Relaxed surfaces of Ti2Ge (I4/mcm)

Miller indices refer to the conventional cell with roughly a = 6.2 Å, c = 5.0 Å. A slab's termination, or an adsorbate's site, needn't be the most stable one. Unless it was free, the lattice is the bulk crystal's, which may come from another functional.

A (101) slab with H added as an adsorbate (Ge4HTi8), relaxed in RPBE with the first 6 atoms held:
13
Lattice="5.1184 0 0 1.2895 4.9533 0 0 0 21.4367" pbc="T T F"
Ge 1.931 1.474 6.228
Ti 1.701 4.115 6.313
Ti 4.41 2.237 7.031
Ti 4.513 4.732 8.045
Ge 0.687 0.557 8.5
Ti 2.072 2.825 8.787
Ti 4.33 2.134 10.134
Ge 5.711 4.397 10.43
Ti 1.892 0.212 10.923
Ti 1.976 2.728 11.9
Ti 4.64 0.815 12.62
H 1.454 1.014 12.612
Ge 4.462 3.428 12.702

A (101) slab with H added as an adsorbate (Ge4HTi8), relaxed in RPBE with the first 6 atoms held:
13
Lattice="5.1184 0 0 1.2895 4.9533 0 0 0 21.4367" pbc="T T F"
Ge 1.931 1.474 6.228
Ti 1.701 4.115 6.313
Ti 4.41 2.237 7.031
Ti 4.513 4.732 8.045
Ge 0.687 0.557 8.5
Ti 2.072 2.825 8.787
Ti 4.345 2.14 10.104
Ge 5.724 4.403 10.424
Ti 1.906 0.214 10.954
Ti 1.965 2.728 11.903
Ti 4.371 0.793 12.62
H 2.373 1.03 12.649
Ge 4.447 3.371 12.699

A (101) slab with OH added as an adsorbate (Ge4HOTi8), relaxed in RPBE with the first 6 atoms held:
14
Lattice="5.1184 0 0 1.2895 4.9533 0 0 0 21.4367" pbc="T T F"
Ge 1.931 1.474 6.228
Ti 1.701 4.115 6.313
Ti 4.41 2.237 7.031
Ti 4.513 4.732 8.045
Ge 0.687 0.557 8.5
Ti 2.072 2.825 8.787
Ti 4.337 2.136 10.148
Ge 5.723 4.403 10.429
Ti 1.9 0.221 10.876
Ti 1.969 2.719 11.945
Ti 4.66 0.8 12.642
Ge 4.452 3.448 12.679
O 1.469 1.103 13.105
H 2.02 0.333 13.418

A (101) slab with OH added as an adsorbate (Ge4HOTi8), relaxed in RPBE with the first 6 atoms held:
14
Lattice="5.1184 0 0 1.2895 4.9533 0 0 0 21.4367" pbc="T T F"
Ge 1.931 1.474 6.228
Ti 1.701 4.115 6.313
Ti 4.41 2.237 7.031
Ti 4.513 4.732 8.045
Ge 0.687 0.557 8.5
Ti 2.072 2.825 8.787
Ti 4.349 2.144 10.158
Ge 5.759 4.399 10.48
Ti 1.928 0.236 10.776
Ti 1.953 2.692 12.106
Ge 4.43 3.559 12.626
Ti 4.934 0.833 12.711
O 1.36 1.526 13.775
H 2.023 0.818 13.913

A (101) slab with OH added as an adsorbate (Ge4HOTi8), relaxed in RPBE with the first 6 atoms held:
14
Lattice="5.1184 0 0 1.2895 4.9533 0 0 0 21.4367" pbc="T T F"
Ge 1.931 1.474 6.228
Ti 1.701 4.115 6.313
Ti 4.41 2.237 7.031
Ti 4.513 4.732 8.045
Ge 0.687 0.557 8.5
Ti 2.072 2.825 8.787
Ti 4.36 2.155 10.139
Ge 5.745 4.423 10.477
Ti 1.913 0.2 10.802
Ti 1.995 2.691 11.951
Ge 4.499 3.498 12.619
Ti 4.961 0.793 12.793
O 0.893 0.963 14.306
H 1.67 0.46 14.596
